Relaxed point defects in RuCa15O16 (Im-3m)

Each is one defect in a periodic cell, named by the atoms that it adds and removes. Nearby atoms may have rearranged, and its site needn't be the most stable one. Unless it was free, the lattice is the bulk crystal's, which may come from another functional.

Ru in place of one O atom (Ca30O31Ru3, charge -2), loosely relaxed in r2SCAN:
64
Lattice="0 0 -9.5052 0 9.5052 0 9.5052 0 0" pbc="T T T"
Ca 2.328 9.502 -7.266
O 9.448 9.501 -7.278
O 4.837 0 -7.217
O 2.377 2.453 -7.212
O 2.377 7.047 -7.213
Ca 7.156 9.503 -7.174
Ca 0.027 2.32 -7.132
Ca 4.726 2.377 -7.083
O 7.129 2.382 -7.138
O 9.497 4.748 -7.142
Ca 2.407 4.751 -7.115
O 4.769 4.751 -7.075
Ca 7.102 4.751 -7.102
Ca 4.728 7.128 -7.084
O 7.128 7.119 -7.139
Ca 0.026 7.176 -7.133
Ca 4.852 0 -4.753
O 7.127 -0.001 -4.761
Ca 7.104 2.415 -4.755
Ca 2.427 2.5 -4.756
O 4.812 2.51 -4.755
O 9.422 2.457 -4.753
Ru 4.79 4.749 -4.757
O 2.451 4.75 -4.757
O 7.058 4.75 -4.755
Ca 9.493 4.752 -4.755
Ca 2.428 7.001 -4.758
O 4.808 6.994 -4.757
O 9.421 7.045 -4.755
Ca 7.104 7.085 -4.756
Ru 2.368 9.501 -4.779
Ca 9.402 9.503 -4.746
Ca 0.025 2.326 -2.375
Ca 4.731 2.379 -2.428
O 7.13 2.383 -2.371
Ca 2.407 4.75 -2.398
O 4.77 4.752 -2.439
Ca 7.102 4.751 -2.408
O 9.498 4.751 -2.367
Ca 4.729 7.126 -2.432
O 7.13 7.119 -2.371
Ca 0.026 7.177 -2.377
O 4.835 0 -2.3
O 2.379 2.452 -2.304
O 2.378 7.049 -2.303
Ca 2.329 9.504 -2.259
Ca 7.154 9.503 -2.339
O 9.451 9.503 -2.254
Ca 7.159 2.345 -0.002
O 9.491 2.316 -0.002
Ca 2.347 2.356 -0.006
O 4.762 2.386 -0.004
Ca 0.003 4.75 -0.001
O 2.378 4.751 -0.005
Ca 4.752 4.75 -0.004
O 7.129 4.752 -0.002
Ca 2.346 7.146 -0.003
O 4.76 7.115 -0.005
Ca 7.157 7.158 -0.002
O 9.489 7.185 -0.004
O 2.302 9.503 -0.008
Ca 4.766 9.503 -0.005
O 7.199 9.503 -0.006
Ru 9.468 9.503 -0.006

Ru in place of one O atom (Ca30O31Ru3, charge -4, atomic moments summing to 2 μB), loosely relaxed in r2SCAN:
64
Lattice="0 0 -9.5052 0 9.5052 0 9.5052 0 0" pbc="T T T"
Ca 7.156 2.322 -9.49
O 9.44 2.517 -9.483
O 7.101 4.744 -9.501
O 9.448 6.931 -9.482
Ca 7.169 7.171 -9.488
Ru 9.161 0.042 -9.063
Ca 9.502 2.323 -7.176
Ca 0 7.163 -7.186
O 2.39 2.408 -7.113
Ca 4.748 2.403 -7.112
O 7.099 2.393 -7.093
O 0.003 4.742 -7.123
Ca 2.397 4.742 -7.097
O 4.759 4.747 -7.121
Ca 7.117 4.745 -7.076
O 2.389 7.078 -7.114
Ca 4.748 7.092 -7.115
O 7.105 7.102 -7.098
Ca 2.342 9.496 -7.141
O 4.74 9.499 -7.113
Ca 7.114 9.498 -7.145
O 9.436 9.491 -6.953
Ca 2.41 2.432 -4.787
O 4.776 2.384 -4.766
O 2.244 4.742 -4.798
Ru 4.778 4.747 -4.768
O 0.017 7.123 -4.75
Ca 2.412 7.051 -4.787
O 4.78 7.107 -4.767
O 2.411 9.495 -4.834
Ca 4.783 9.497 -4.786
Ca 9.492 9.493 -4.755
O 0.014 2.36 -4.749
Ca 7.134 2.416 -4.739
Ca 0.019 4.743 -4.735
O 7.297 4.747 -4.74
Ca 7.138 7.076 -4.738
O 7.106 9.499 -4.748
Ca 2.48 9.484 -2.576
O 2.435 2.453 -2.501
Ca 2.42 4.741 -2.468
O 2.44 7.029 -2.499
O 4.832 9.496 -2.461
O 9.45 9.494 -2.55
Ca 4.762 2.401 -2.413
O 7.142 2.372 -2.373
O 0.025 4.738 -2.365
O 4.796 4.744 -2.405
Ca 7.154 4.743 -2.408
Ca 4.768 7.085 -2.413
O 7.147 7.117 -2.369
Ca 0.071 2.265 -2.285
Ca 0.072 7.217 -2.275
Ca 7.173 9.498 -2.338
Ru 1.763 9.494 -0.46
Ca 2.37 2.444 -0.016
O 4.782 2.42 -0.002
O 2.406 4.738 -0.024
Ca 4.775 4.744 -0.012
Ca 9.488 4.729 -0.002
Ca 2.365 7.033 -0.017
O 4.787 7.067 -0.002
Ca 4.686 9.494 -0.034
O 6.935 9.501 -0.001

Ru in place of one O atom (Ca30O31Ru3, charge +1, atomic moments summing to 1 μB), loosely relaxed in r2SCAN:
64
Lattice="0 0 -9.5052 0 9.5052 0 9.5052 0 0" pbc="T T T"
Ru 9.466 0.044 -9.461
O 9.471 2.193 -9.503
Ca 4.803 4.688 -9.498
O 7.127 4.722 -9.502
Ca 9.467 4.722 -9.499
O 4.764 7.059 -9.464
Ca 7.134 7.131 -9.483
O 9.447 7.109 -9.451
Ca 2.488 6.732 -9.257
O 9.472 0.003 -7.313
O 2.373 2.35 -7.156
Ca 9.501 2.356 -7.15
Ca 2.376 9.467 -7.171
Ca 7.122 9.496 -7.16
Ca 4.755 2.386 -7.12
O 7.128 2.371 -7.134
O 0.008 4.735 -7.121
Ca 7.101 4.745 -7.088
O 7.131 7.121 -7.096
Ca 9.499 7.129 -7.138
O 4.756 9.491 -7.144
Ca 2.406 4.678 -7.034
O 4.746 4.736 -7.05
O 2.384 7.044 -7.025
Ca 4.779 7.076 -7.048
O 2.357 0 -4.925
Ca 4.802 0.008 -4.818
O 7.126 0.004 -4.783
Ca 9.467 0.007 -4.783
O 0.007 2.385 -4.77
Ca 7.1 2.418 -4.761
Ca 2.405 2.472 -4.828
O 4.745 2.456 -4.77
Ca 2.397 7.11 -4.752
O 2.439 4.79 -4.716
Ru 4.747 4.766 -4.74
O 7.047 4.761 -4.745
Ca 9.484 4.772 -4.733
O 0.015 7.143 -4.719
O 4.739 7.067 -4.706
Ca 7.104 7.102 -4.725
Ca 2.487 0.249 -2.774
O 2.383 2.481 -2.462
O 4.764 0.042 -2.447
Ca 7.133 0.023 -2.374
O 9.446 0.055 -2.396
O 7.13 2.41 -2.384
Ca 9.498 2.367 -2.376
Ca 4.778 2.458 -2.43
O 0.015 4.787 -2.362
Ca 2.396 4.755 -2.395
O 4.738 4.8 -2.439
Ca 7.103 4.781 -2.404
Ca 4.757 7.144 -2.362
O 7.12 7.153 -2.353
Ca 9.494 7.21 -2.296
O 2.376 7.411 -2.095
Ru 1.902 8.958 -0.548
O 7.093 -0.001 -0.001
Ca 2.376 2.335 -0.038
Ca 7.122 2.345 -0.009
O 4.756 2.362 -0.015
O 2.357 4.582 -0.001
Ca 4.807 9.495 -0.011

Ru in place of one O atom (Ca30O31Ru3, charge -1, atomic moments summing to 0.8 μB), loosely relaxed in r2SCAN:
64
Lattice="0 0 -9.5052 0 9.5052 0 9.5052 0 0" pbc="T T T"
Ca 2.332 9.503 -7.263
O 9.463 9.502 -7.257
O 4.801 0 -7.185
O 2.376 2.424 -7.182
O 2.376 7.077 -7.182
Ca 7.152 9.503 -7.179
Ca 0.013 2.332 -7.147
Ca 4.74 2.39 -7.093
O 7.129 2.378 -7.135
O 0.002 4.75 -7.135
Ca 2.41 4.751 -7.118
O 4.765 4.752 -7.071
Ca 7.104 4.75 -7.105
Ca 4.74 7.115 -7.092
O 7.129 7.123 -7.135
Ca 0.012 7.167 -7.148
Ca 4.861 0.001 -4.753
Ca 7.106 2.421 -4.756
O 9.458 2.427 -4.756
Ca 2.421 2.499 -4.755
O 4.794 2.493 -4.757
O 7.056 4.75 -4.758
O 2.458 4.751 -4.757
Ru 4.776 4.75 -4.758
Ca 9.481 4.75 -4.753
Ca 2.421 7.003 -4.755
O 4.792 7.012 -4.757
Ca 7.106 7.08 -4.755
O 9.456 7.072 -4.757
Ru 2.372 9.503 -4.779
O 7.13 9.503 -4.758
Ca 9.398 9.503 -4.754
Ca 0.014 2.334 -2.366
Ca 4.744 2.391 -2.421
O 7.131 2.377 -2.375
Ca 7.105 4.75 -2.411
O 0.003 4.751 -2.371
Ca 2.411 4.751 -2.396
O 4.767 4.751 -2.445
Ca 4.742 7.112 -2.423
O 7.129 7.123 -2.375
Ca 0.013 7.168 -2.366
O 4.8 -0.001 -2.325
O 2.379 2.423 -2.331
O 2.377 7.079 -2.331
Ca 2.334 9.503 -2.26
Ca 7.152 9.502 -2.334
O 9.467 9.503 -2.27
Ca 7.155 2.346 -0.002
O 9.494 2.311 -0.004
Ca 2.343 2.359 -0.004
O 4.751 2.379 -0.005
Ca 4.758 4.749 -0.005
O 2.378 4.751 -0.005
O 7.13 4.752 -0.005
Ca 9.503 4.751 0
Ca 2.343 7.142 -0.003
O 4.751 7.119 -0.004
Ca 7.154 7.157 -0.002
O 9.492 7.191 -0.004
O 2.294 9.504 -0.007
Ca 4.777 9.501 -0.002
O 7.202 9.503 -0.004
Ru 9.482 9.504 -0.007
